Relaxed structures from a DFT study of a Ga vacancy near the interface of Al2O3 on GaN(0001)

They can include metastable forms and reference structures, such as a clean host or a free molecule. Learned potentials proposed many of the starting structures, and made any amorphous part.

A periodic cell (Al52Ga74H4N75O79, charge +3), relaxed in r2SCAN:
284
Lattice="11.4785 0 0 -0.4415 11.47 0 -0.3313 -0.3754 23.6772" pbc="T T T"
N 0.787 10.101 0.031
N 8.731 2.47 0.111
N 2.52 4.016 0.073
N 10.944 4.799 0.117
N 7.856 5.507 0.054
N 6.529 0.183 0.225
N 0.325 1.702 0.18
N 4.743 6.273 0.167
N 1.677 7.075 0.242
N 6.955 8.561 0.155
N 3.898 9.375 0.184
N 10.037 7.845 0.292
N 9.144 10.902 0.279
Ga 5.145 1.491 0.658
Ga 2.147 2.207 0.681
Ga 7.344 3.748 0.665
Ga 4.3 4.48 0.743
Ga 2.534 10.637 0.724
Ga 8.287 0.743 0.836
Ga 10.466 3.026 0.754
Ga 1.217 5.257 0.781
Ga 9.573 6.02 0.791
Ga 6.544 6.76 0.769
Ga 3.472 7.584 0.801
Ga 0.335 8.373 0.814
Ga 5.659 9.839 0.814
Ga 10.956 11.352 0.776
Ga 8.675 9.098 0.872
N 5.166 1.462 2.657
N 2.093 2.226 2.659
N 10.483 2.997 2.714
N 7.375 3.752 2.675
N 4.287 4.511 2.713
N 1.209 5.288 2.732
N 9.594 6.038 2.749
N 6.51 6.808 2.735
N 3.42 7.581 2.744
N 2.522 10.642 2.698
N 10.934 11.398 2.727
N 8.264 0.713 2.77
N 0.337 8.353 2.757
N 8.701 9.111 2.801
N 5.628 9.876 2.756
Ga 3.412 0.958 3.319
Ga 0.338 1.72 3.338
Ga 5.623 3.232 3.324
Ga 2.528 3.998 3.348
Ga 6.488 0.202 3.359
Ga 8.711 2.502 3.356
Ga 10.928 4.772 3.373
Ga 7.827 5.518 3.355
Ga 4.744 6.292 3.354
Ga 1.657 7.065 3.378
Ga 10.043 7.825 3.372
Ga 6.937 8.589 3.399
Ga 3.851 9.373 3.354
Ga 0.775 10.134 3.378
Ga 9.16 10.903 3.378
N 6.477 0.205 5.313
N 3.388 0.971 5.279
N 0.319 1.732 5.296
N 8.706 2.497 5.314
N 5.609 3.249 5.289
N 2.508 4.022 5.311
N 10.915 4.787 5.331
N 7.819 5.546 5.31
N 4.727 6.32 5.31
N 1.637 7.078 5.328
N 10.031 7.842 5.323
N 6.927 8.616 5.345
N 3.832 9.377 5.307
N 0.747 10.142 5.331
N 9.144 10.906 5.327
Ga 8.248 0.709 5.944
Ga 5.143 1.472 5.943
Ga 7.372 3.766 5.944
Ga 4.282 4.53 5.92
Ga 6.496 6.823 5.949
Ga 11.352 -0.047 5.98
Ga 2.074 2.24 5.952
Ga 10.473 3.001 5.953
Ga 1.193 5.304 5.984
Ga 9.583 6.064 5.96
Ga 3.397 7.596 5.955
Ga 0.315 8.363 5.988
Ga 8.708 9.118 5.956
Ga 5.588 9.895 5.963
Ga 2.507 10.659 5.956
N 2.648 10.708 7.844
N 11.232 0.072 7.876
N 8.224 0.7 7.899
N 5.127 1.48 7.891
N 2.074 2.252 7.917
N 10.468 3.015 7.911
N 7.374 3.765 7.891
N 4.285 4.545 7.863
N 9.567 6.056 7.911
N 6.505 6.835 7.892
N 3.39 7.6 7.909
N 0.275 8.2 7.883
N 8.714 9.106 7.909
N 5.581 9.899 7.918
N 1.188 5.303 7.959
Ga 8.7 2.477 8.527
Ga 5.597 3.263 8.506
Ga 2.553 4.023 8.543
Ga 4.735 6.328 8.495
Ga 6.939 8.627 8.523
Ga 9.136 10.886 8.534
Ga 6.446 0.222 8.563
Ga 3.356 0.953 8.605
Ga 0.327 1.738 8.569
Ga 10.878 4.803 8.578
Ga 7.806 5.55 8.559
Ga 1.649 7.118 8.613
Ga 10.036 7.837 8.608
Ga 3.787 9.38 8.573
N 5.588 3.269 10.425
N 4.742 6.353 10.413
N 6.961 8.685 10.45
N 6.417 0.272 10.511
N 8.7 2.469 10.461
N 2.573 4.013 10.495
N 10.846 4.783 10.546
N 7.781 5.544 10.514
N 3.771 9.406 10.517
N 9.135 10.896 10.486
N 3.33 0.928 10.558
N 0.315 1.726 10.555
N 1.65 7.082 10.597
N 10.036 7.773 10.556
Ga 11.288 -0.036 11.037
Ga 7.349 3.734 11.049
Ga 1.194 5.24 11.022
Ga 10.418 2.986 11.133
Ga 4.351 4.585 11.077
Ga 6.48 6.879 11.068
Ga 3.456 7.605 11.136
Ga 8.743 9.122 11.129
Ga 5.598 9.931 11.058
Ga 8.206 0.705 11.169
Ga 5.083 1.556 11.194
Ga 2.095 2.259 11.198
Ga 9.492 6.025 11.287
Ga 0.257 8.161 11.403
Ga 2.551 10.656 11.354
N 0.654 10.086 11.492
H 8.294 0.59 12.695
O 1.088 5.003 12.842
O 6.616 7.363 12.825
O 0.06 10.611 12.832
O 7.295 3.354 12.861
O 4.792 4.801 12.896
O 3.898 7.503 12.917
O 9.14 8.941 12.943
O 5.414 9.948 12.881
O 4.703 2.014 12.956
O 1.819 2.441 13.018
O 10.367 2.994 13.052
O 9.053 6.117 13.151
O 2.691 10.861 13.209
O 0.211 7.774 13.274
Al 8.16 7.65 13.669
Al 5.599 3.34 13.755
Al 0.489 3.549 13.791
Al 5.349 8.326 13.827
Al 8.704 2.894 13.883
Al 4.046 6.044 13.94
Al 0.856 6.302 14.009
Al 4.302 10.813 13.971
Al 10.582 9.029 14.222
Al 1.268 11.154 14.391
Al 2.887 2.411 14.472
O 8.635 1.309 14.722
O -0.288 5.167 14.848
O 2.458 6.157 14.776
Al 9.35 5.702 14.945
O 7.011 8.586 14.851
O 5.508 0.508 15.003
O 0.374 0.746 14.981
O 4.12 3.647 14.99
O 4.354 9.383 15.01
O 5.124 6.825 15.064
O 9.68 7.603 15.137
O 6.648 2.977 15.22
O 8.972 3.987 15.187
O 0.709 9.624 15.231
O 9.468 10.228 15.185
Al 10.132 0.496 15.335
O 2.983 0.799 15.307
O 1.376 3.115 15.327
Al 7.017 1.175 15.591
O 7.56 5.931 15.663
Al 7.982 9.625 15.943
Al 6.527 7.298 16.151
Al 7.464 4.207 16.299
Al 4.486 0.859 16.522
Al 2.446 6.503 16.515
O 7.258 11.081 16.529
Al 0.671 1.971 16.595
Al 4.342 3.985 16.726
Al -0.13 5.071 16.653
Al 4.106 9.155 16.698
O 10.381 1.456 16.777
O 0.746 6.552 16.823
O 2.614 8.226 16.826
Al 0.983 9.057 16.899
O 9.748 5.801 16.97
Al 9.621 7.583 17.082
O 7.981 8.267 17.093
O 6.156 1.432 17.205
O 3.837 2.395 17.295
O 5.926 4.538 17.363
O 3.22 5.22 17.433
O 5.345 8.03 17.367
O 10.763 8.9 17.434
O 0.042 3.558 17.508
O 3.985 10.759 17.464
O 8.515 3.796 17.774
Al 9.592 2.44 17.992
Al 7.159 0.352 18.065
O 1.524 1.357 18.061
O 1.556 9.837 18.469
O 8.529 1.162 18.709
Al 9.068 5.325 18.705
Al 3.337 2.331 18.984
O 9.698 7.2 19.002
Al 5.077 7.669 19.083
Al 10.284 9.326 19.116
Al 1.542 -0.024 19.181
Al 5.898 4.639 19.187
O 5.918 10.79 19.246
O -0.621 11.029 19.301
Al 0.322 3.461 19.386
O 2.148 3.661 19.374
Al 2.923 5.322 19.38
O 4.65 6.003 19.441
O 1.662 6.642 19.438
O 3.751 8.812 19.427
O 8.691 10.118 19.374
Al 4.103 10.657 19.366
O 10.577 2.19 19.481
O 10.715 4.948 19.464
O 3.4 0.61 19.599
Al 9.872 0.505 19.679
O 4.83 3.271 19.678
O 7.536 5.199 19.705
Al 1.943 8.445 19.654
Al -0.199 6.666 19.827
O 6.507 8.087 19.948
Al 7.118 9.683 19.869
O 0.107 8.504 20.084
O 1.584 -0.281 21.128
O 0.531 3.609 21.318
O 3.034 5.147 21.306
O 3.983 10.627 21.326
O 9.324 0.639 21.41
O 6.726 2.071 21.358
Al 5.243 2.941 21.542
O 2.036 8.646 21.474
O 3.417 2.29 21.556
O 8.956 3.858 21.583
O 5.809 4.769 21.553
Al 7.602 5.131 21.63
O 10.783 6.322 21.565
O 7.234 9.76 21.643
Al 3.165 0.461 21.656
O 8.018 6.915 21.738
O 4.828 7.645 21.749
O 10.025 9.268 21.749
Al 2.234 3.643 21.847
Al 0.472 9.597 21.75
Al 8.346 2.134 21.89
Al 10.605 4.52 21.898
Al 6.629 8.069 21.882
Al 4.477 5.898 21.969
Al 3.663 9.007 21.998
Al 9.626 7.532 22.136
Al 8.759 10.483 22.129
H -0.028 1.308 22.835
H 6.234 -0.226 22.88
H 1.345 6.727 22.898
N 3.083 0.522 23.646
N 5.254 2.874 23.664

A periodic cell (Al52Ga74H4N75O79, charge +4, net moment 1 μB), relaxed in r2SCAN:
284
Lattice="11.4785 0 0 -0.4415 11.47 0 -0.3313 -0.3754 23.6772" pbc="T T T"
N 7.856 5.502 0.05
N 0.796 10.093 0.037
N 8.741 2.462 0.122
N 2.531 4.018 0.068
N 10.951 4.793 0.127
N 6.541 0.176 0.242
N 0.338 1.699 0.188
N 4.745 6.274 0.174
N 1.686 7.067 0.249
N 6.957 8.56 0.162
N 3.902 9.37 0.188
N 10.035 7.838 0.303
N 9.153 10.894 0.294
Ga 5.165 1.491 0.658
Ga 2.162 2.21 0.673
Ga 7.356 3.744 0.67
Ga 4.313 4.478 0.743
Ga 2.548 10.638 0.719
Ga 8.301 0.738 0.849
Ga 10.474 3.019 0.759
Ga 1.224 5.248 0.783
Ga 9.571 6.006 0.796
Ga 6.552 6.756 0.769
Ga 3.48 7.581 0.811
Ga 0.338 8.355 0.806
Ga 5.665 9.834 0.822
Ga 10.965 11.348 0.772
Ga 8.677 9.092 0.883
N 5.194 1.454 2.668
N 2.118 2.223 2.661
N 10.503 2.985 2.724
N 7.398 3.738 2.685
N 4.31 4.507 2.72
N 1.226 5.271 2.738
N 6.53 6.802 2.745
N 2.546 10.639 2.704
N 10.955 11.392 2.734
N 8.293 0.699 2.793
N 9.608 6.019 2.757
N 3.437 7.58 2.764
N 0.348 8.323 2.752
N 8.72 9.105 2.822
N 5.643 9.867 2.778
Ga 3.437 0.961 3.296
Ga 0.362 1.721 3.312
Ga 5.642 3.231 3.315
Ga 2.552 3.997 3.337
Ga 7.837 5.509 3.349
Ga 4.763 6.29 3.347
Ga 0.793 10.105 3.31
Ga 6.512 0.196 3.355
Ga 8.729 2.497 3.354
Ga 10.943 4.762 3.37
Ga 1.673 7.046 3.362
Ga 10.05 7.804 3.358
Ga 6.952 8.58 3.4
Ga 3.866 9.371 3.353
Ga 9.186 10.895 3.376
N 6.533 0.192 5.331
N 3.424 0.965 5.293
N 0.368 1.716 5.304
N 8.748 2.476 5.332
N 5.64 3.24 5.299
N 2.544 4.012 5.32
N 10.944 4.758 5.349
N 7.841 5.528 5.321
N 4.752 6.321 5.324
N 1.663 7.045 5.33
N 10.047 7.805 5.329
N 0.777 10.075 5.272
N 6.961 8.613 5.368
N 3.838 9.389 5.361
N 9.225 10.891 5.379
Ga -0.019 -0.074 5.848
Ga 2.49 10.67 5.835
Ga 8.31 0.689 5.941
Ga 5.197 1.461 5.907
Ga 2.117 2.242 5.931
Ga 10.512 2.972 5.943
Ga 7.409 3.746 5.926
Ga 4.319 4.526 5.904
Ga 9.603 6.024 5.95
Ga 6.528 6.811 5.937
Ga 3.413 7.58 5.937
Ga 0.332 8.312 5.91
Ga 5.622 9.889 5.946
Ga 1.222 5.275 5.972
Ga 8.751 9.093 5.952
N 8.368 0.638 7.92
N 5.178 1.435 7.883
N 2.113 2.245 7.934
N 10.536 2.926 7.936
N 7.421 3.729 7.892
N 4.318 4.541 7.868
N 9.593 6.005 7.928
N 6.536 6.837 7.901
N 3.383 7.606 7.919
N 0.273 8.11 7.857
N 8.774 9.095 7.934
N 5.549 9.905 7.92
N 2.14 10.693 7.894
N -0.122 11.25 7.907
N 1.211 5.273 7.976
Ga 6.539 0.199 8.536
Ga 8.741 2.448 8.525
Ga 5.641 3.259 8.474
Ga 7.821 5.525 8.547
Ga 4.767 6.332 8.486
Ga 6.95 8.636 8.505
Ga 3.782 9.368 8.543
N 0.936 10.661 8.478
Ga 3.448 1.071 8.594
Ga 2.59 4.043 8.55
Ga 10.906 4.759 8.584
Ga 1.669 7.057 8.618
Ga 10.025 7.767 8.608
Ga 9.254 10.832 8.579
Ga 0.407 1.787 8.655
N 5.628 3.272 10.398
N 4.764 6.354 10.414
N 7.005 8.691 10.444
N 6.499 0.258 10.488
N 3.403 0.958 10.522
N 8.739 2.457 10.461
N 2.611 3.996 10.518
N 7.786 5.536 10.516
N 3.811 9.395 10.468
N 9.274 10.876 10.503
N 0.358 1.666 10.62
N 10.879 4.766 10.57
N 1.673 7.066 10.623
N 10.061 7.748 10.579
Ga 7.38 3.721 11.049
Ga 4.4 4.578 11.075
Ga 1.234 5.187 11.098
Ga 6.503 6.886 11.083
Ga 3.482 7.597 11.134
Ga 8.78 9.115 11.142
Ga 5.684 9.934 11.08
Ga 8.273 0.697 11.162
Ga 5.214 1.567 11.166
Ga 2.146 2.254 11.247
Ga 10.44 2.977 11.157
Ga 9.473 5.966 11.317
Ga 2.879 10.746 11.338
Ga 11.224 0.038 11.437
Ga 0.204 7.84 11.532
H 8.431 0.511 12.679
O 7.296 3.29 12.843
O 6.612 7.441 12.824
O -0.058 10.587 12.849
O 4.793 1.884 12.919
O 4.841 4.756 12.901
O 1.081 5.032 12.908
O 3.941 7.545 12.891
O 9.136 8.943 12.944
O 5.297 10.05 12.867
O 1.821 2.421 13.048
O 10.361 2.939 13.058
O 9.013 6.114 13.149
O 2.586 10.816 13.108
O 0.231 7.73 13.355
Al 8.154 7.673 13.704
Al 5.593 3.254 13.765
Al 0.455 3.561 13.818
Al 5.327 8.427 13.844
Al 8.683 2.874 13.9
Al 4.147 6.076 13.882
Al 4.174 10.94 14.024
Al 0.878 6.274 14.245
Al 10.564 9.09 14.205
Al 1.144 11.152 14.308
Al 2.821 2.381 14.552
O 8.62 1.288 14.714
O 2.601 6.088 14.713
O -0.366 5.027 14.8
Al 9.321 5.69 14.946
O 6.989 8.655 14.855
O 0.354 0.78 15.036
O 4.133 3.526 14.988
O 5.147 6.89 15.046
O 4.283 9.447 15.003
O 5.529 0.517 15.06
O 9.636 7.608 15.109
O 3.034 0.695 15.182
O 6.653 2.964 15.222
O 8.914 3.989 15.184
O 0.679 9.643 15.2
O 9.455 10.243 15.212
Al 10.11 0.512 15.372
O 1.36 3.108 15.355
Al 7.031 1.182 15.637
O 7.552 5.954 15.691
Al 7.965 9.663 15.97
Al 6.525 7.338 16.159
Al 7.433 4.215 16.309
O 0.781 6.537 16.32
Al 2.531 6.511 16.429
Al 4.515 0.86 16.568
Al 0.619 1.986 16.64
Al -0.121 5.043 16.597
O 7.275 11.121 16.581
Al 4.32 3.95 16.724
Al 4.086 9.177 16.702
O 10.32 1.514 16.79
O 2.595 8.226 16.813
Al 0.989 9.115 16.871
O 9.802 5.819 16.955
Al 9.602 7.591 17.062
O 7.969 8.284 17.088
O 6.161 1.46 17.25
O 3.797 2.366 17.308
O 5.898 4.523 17.355
O 3.189 5.206 17.394
O 5.329 8.05 17.359
O 10.793 8.855 17.424
O 0.081 3.593 17.524
O 3.984 10.768 17.483
O 8.509 3.831 17.771
O 1.485 1.32 18.035
Al 9.542 2.456 18.044
Al 7.149 0.373 18.121
O 1.55 9.847 18.451
Al 9.06 5.346 18.716
O 8.509 1.187 18.772
Al 3.378 2.343 19.041
O 9.675 7.206 18.988
Al 5.067 7.676 19.083
Al 10.277 9.322 19.107
Al 1.535 -0.021 19.182
Al 5.89 4.649 19.196
O 1.61 6.643 19.32
O 8.681 10.118 19.343
O 5.907 10.787 19.269
O -0.629 11.022 19.295
Al 0.322 3.48 19.401
O 2.156 3.66 19.368
Al 2.902 5.333 19.359
O 4.627 6.006 19.397
O 3.732 8.809 19.407
Al 4.094 10.652 19.391
O 10.584 2.199 19.482
O 10.702 4.961 19.461
O 3.389 0.609 19.599
Al 1.924 8.446 19.632
Al 9.878 0.506 19.698
O 4.853 3.264 19.679
O 7.528 5.209 19.705
Al -0.232 6.674 19.841
O 6.5 8.087 19.942
Al 7.12 9.678 19.875
O 0.097 8.501 20.074
O 1.58 -0.289 21.126
O 0.531 3.632 21.312
O 3.013 5.181 21.285
O 3.965 10.617 21.325
O 9.336 0.634 21.423
O 6.733 2.07 21.363
O 3.41 2.3 21.532
O 5.793 4.779 21.54
O 2.029 8.622 21.456
Al 5.256 2.943 21.572
O 8.954 3.859 21.584
O 10.772 6.326 21.571
O 7.244 9.756 21.644
Al 3.156 0.463 21.667
Al 7.593 5.134 21.653
O 8.013 6.92 21.735
O 4.823 7.645 21.738
Al 2.235 3.661 21.848
O 10.026 9.266 21.751
Al 0.47 9.59 21.758
Al 8.349 2.132 21.906
Al 10.599 4.522 21.918
Al 6.625 8.07 21.893
Al 4.463 5.903 21.984
Al 3.651 8.996 22.006
Al 8.763 10.48 22.148
Al 9.614 7.534 22.153
H -0.022 1.307 22.843
H 6.252 -0.23 22.897
H 1.364 6.717 22.905
N 3.095 0.524 23.646
N 5.262 2.873 23.659

A periodic cell (Al52Ga74H4N75O79, charge +4, net moment 1 μB), relaxed in r2SCAN:
284
Lattice="11.4785 0 0 -0.4415 11.47 0 -0.3313 -0.3754 23.6772" pbc="T T T"
N 8.759 2.455 0.113
N 2.538 4.009 0.103
N 7.876 5.493 0.052
N 0.814 10.089 0.051
N 6.556 0.174 0.245
N 0.352 1.697 0.203
N 10.97 4.788 0.158
N 4.765 6.261 0.187
N 6.979 8.549 0.167
N 3.929 9.36 0.222
N 1.7 7.062 0.272
N 10.059 7.831 0.293
N 9.172 10.9 0.269
Ga 5.181 1.486 0.683
Ga 2.173 2.199 0.71
Ga 7.37 3.737 0.678
Ga 2.568 10.632 0.74
Ga 8.314 0.734 0.848
Ga 10.486 3.011 0.784
Ga 4.326 4.47 0.765
Ga 1.239 5.248 0.825
Ga 9.585 6.008 0.813
Ga 6.57 6.748 0.785
Ga 3.497 7.57 0.831
Ga 0.354 8.356 0.827
Ga 5.694 9.831 0.84
Ga 10.978 11.345 0.781
Ga 8.7 9.091 0.871
N 5.197 1.462 2.679
N 2.115 2.223 2.693
N 10.506 2.989 2.748
N 7.402 3.742 2.691
N 4.31 4.505 2.737
N 2.56 10.648 2.711
N 10.952 11.396 2.744
N 8.293 0.709 2.788
N 1.23 5.284 2.776
N 9.614 6.029 2.776
N 6.532 6.801 2.754
N 3.439 7.578 2.778
N 0.354 8.343 2.78
N 8.723 9.106 2.811
N 5.66 9.874 2.782
Ga 3.444 0.964 3.337
Ga 0.359 1.719 3.348
Ga 5.646 3.234 3.341
Ga 0.813 10.137 3.33
Ga 6.513 0.204 3.375
Ga 8.728 2.5 3.376
Ga 2.552 3.998 3.374
Ga 10.943 4.766 3.399
Ga 7.839 5.513 3.368
Ga 4.765 6.29 3.368
Ga 1.679 7.064 3.39
Ga 10.049 7.819 3.368
Ga 6.956 8.583 3.408
Ga 3.881 9.375 3.364
Ga 9.172 10.897 3.372
N 6.518 0.21 5.345
N 3.423 0.98 5.308
N 5.636 3.257 5.316
N 7.842 5.546 5.338
N 4.74 6.327 5.337
N 3.862 9.389 5.327
N 0.802 10.146 5.298
N 0.345 1.702 5.355
N 8.738 2.49 5.351
N 2.52 4.025 5.352
N 10.936 4.77 5.375
N 1.644 7.097 5.383
N 10.045 7.84 5.359
N 6.952 8.614 5.369
N 9.174 10.894 5.359
Ga 11.389 -0.092 5.845
Ga 0.321 8.394 5.842
Ga 4.306 4.533 5.93
Ga 2.552 10.672 5.938
Ga 8.284 0.707 5.966
Ga 5.183 1.481 5.954
Ga 2.108 2.236 5.976
Ga 10.502 2.98 5.987
Ga 7.399 3.763 5.955
Ga 1.209 5.309 6.002
Ga 9.601 6.048 5.965
Ga 6.514 6.821 5.956
Ga 3.427 7.615 5.959
Ga 8.714 9.112 5.973
Ga 5.619 9.901 5.968
N 8.332 0.674 7.946
N 5.161 1.486 7.918
N 7.413 3.769 7.918
N 4.288 4.56 7.883
N 9.62 6.086 7.938
N 6.512 6.848 7.918
N 3.39 7.651 7.93
N 8.711 9.114 7.95
N 5.59 9.923 7.937
N 2.554 10.708 7.877
N 2.081 2.258 7.957
N 10.541 2.924 7.969
N 1.177 5.411 7.995
N 0.303 8.791 7.994
N -0.344 11.059 7.988
N 0.486 10.068 8.319
Ga 5.612 3.279 8.508
Ga 2.543 4.07 8.544
Ga 4.732 6.345 8.497
Ga 6.91 8.646 8.537
Ga 6.494 0.237 8.564
Ga 3.394 0.976 8.603
Ga 8.73 2.481 8.551
Ga 10.897 4.778 8.588
Ga 7.821 5.562 8.559
Ga 1.676 7.204 8.637
Ga 9.953 7.843 8.647
Ga 3.806 9.434 8.575
Ga 9.136 10.844 8.643
Ga 0.4 1.674 8.67
N 5.583 3.3 10.437
N 4.732 6.385 10.425
N 6.452 0.292 10.518
N 8.702 2.495 10.488
N 2.555 4.066 10.502
N 7.789 5.578 10.523
N 6.97 8.727 10.476
N 3.775 9.456 10.541
N 3.33 0.967 10.574
N 0.317 1.681 10.637
N 10.844 4.794 10.558
N 1.633 7.165 10.608
N 10.062 7.819 10.586
N 9.238 10.931 10.592
Ga 1.182 5.302 11.01
Ga 10.426 2.993 11.14
Ga 7.344 3.764 11.052
Ga 4.342 4.613 11.077
Ga 6.478 6.908 11.052
Ga 3.464 7.65 11.137
Ga 5.603 9.973 11.09
Ga 8.229 0.731 11.178
Ga 5.11 1.57 11.178
Ga 2.094 2.312 11.204
Ga 8.746 9.156 11.168
Ga 9.499 6.037 11.299
O 0.699 10.121 11.334
Ga 2.531 10.701 11.32
Ga 0.269 8.257 11.432
Ga 11.297 0.021 11.516
H 8.316 0.605 12.705
O 1.02 5.129 12.829
O 6.565 7.394 12.813
O 7.252 3.386 12.866
O 4.703 4.776 12.928
O 3.865 7.554 12.928
O 5.385 10.019 12.926
O 4.755 1.924 12.962
O 1.766 2.57 13.013
O 9.132 8.958 12.994
O 10.328 3.009 13.069
O 9.017 6.141 13.162
O 0.196 7.898 13.324
O 2.593 10.918 13.253
O -0.057 0.08 13.54
Al 8.103 7.648 13.653
Al 5.548 3.313 13.76
Al 0.406 3.695 13.777
Al 8.642 2.897 13.879
Al 4.004 6.082 13.929
Al 5.32 8.353 13.854
Al 0.818 6.385 14.04
Al 4.247 10.852 14.004
Al 1.148 11.147 14.308
Al 10.472 8.964 14.369
Al 2.743 2.501 14.495
O 8.573 1.283 14.715
O -0.354 5.219 14.824
O 2.427 6.185 14.776
Al 10.137 0.42 14.927
O 6.99 8.536 14.863
O 4.09 3.562 15.028
Al 9.289 5.697 14.969
O 4.33 9.42 15.039
O 5.095 6.828 15.058
O 5.221 0.605 15.154
O 6.628 2.93 15.209
O 8.963 3.963 15.186
O 9.649 7.56 15.202
O 1.302 3.288 15.318
O 0.593 9.737 15.251
O 9.398 10.197 15.259
O 2.2 0.972 15.381
Al 6.932 1.142 15.572
O 7.522 5.867 15.691
Al 7.921 9.575 15.982
Al 6.499 7.246 16.167
O 10.817 1.347 16.283
Al 7.47 4.124 16.33
O 7.005 10.971 16.399
Al 2.426 6.493 16.531
Al 1 2.009 16.63
Al -0.153 5.006 16.629
Al 4.088 9.145 16.733
Al 4.658 0.882 16.833
Al 4.35 3.962 16.756
O 0.739 6.453 16.841
O 2.558 8.245 16.781
Al 0.972 9.14 16.929
O 9.72 5.747 17.021
O 7.952 8.22 17.122
Al 9.607 7.54 17.182
O 6.28 1.46 17.294
O 3.813 2.358 17.345
O 5.948 4.457 17.395
O 3.244 5.212 17.414
O 5.316 7.995 17.366
O 10.778 8.877 17.429
O 0.002 3.455 17.468
O 4.022 10.743 17.541
Al 9.878 2.314 17.688
O 8.613 3.597 17.709
Al 7.286 0.261 18.009
O 1.59 1.412 18.23
O 8.842 0.937 18.258
O 1.595 9.851 18.478
Al 9.09 5.089 18.686
O 9.763 7.273 19.039
Al 3.307 2.32 19.092
Al 5.094 7.646 19.097
Al 5.905 4.607 19.238
Al 10.307 9.255 19.154
Al 1.58 -0.051 19.262
O 2.132 3.698 19.349
O 6.007 10.802 19.255
O -0.576 10.975 19.308
O 10.601 2.132 19.371
Al 0.323 3.424 19.422
O 10.758 4.93 19.413
Al 2.938 5.322 19.401
O 4.665 5.981 19.428
O 1.7 6.647 19.43
O 3.783 8.808 19.424
O 8.717 10.081 19.362
Al 4.184 10.637 19.459
Al 9.917 0.466 19.607
O 3.478 0.576 19.64
O 4.818 3.252 19.698
O 7.583 5.108 19.674
Al 1.981 8.441 19.681
Al -0.17 6.649 19.825
O 6.526 8.061 19.949
Al 7.161 9.642 19.887
O 0.174 8.497 20.115
O 1.627 -0.3 21.154
O 9.304 0.628 21.325
O 6.758 2.091 21.328
O 0.532 3.576 21.327
O 3.05 5.131 21.32
O 4.041 10.602 21.371
O 3.391 2.283 21.531
O 5.832 4.771 21.52
O 2.087 8.638 21.498
Al 5.263 2.934 21.574
O 8.999 3.844 21.586
O 10.805 6.289 21.558
Al 3.202 0.445 21.702
Al 7.633 5.111 21.661
O 8.042 6.893 21.724
O 10.05 9.253 21.74
O 7.267 9.732 21.65
O 4.853 7.625 21.753
Al 0.506 9.57 21.776
Al 8.369 2.125 21.899
Al 2.235 3.641 21.895
Al 6.655 8.046 21.907
Al 10.631 4.505 21.96
Al 4.493 5.884 22
Al 9.649 7.511 22.136
Al 3.702 8.984 22.053
Al 8.787 10.482 22.118
H 6.255 -0.237 22.901
H 0.005 1.316 22.858
H 1.372 6.706 22.928
N 3.114 0.519 23.666
N 5.273 2.866 23.652
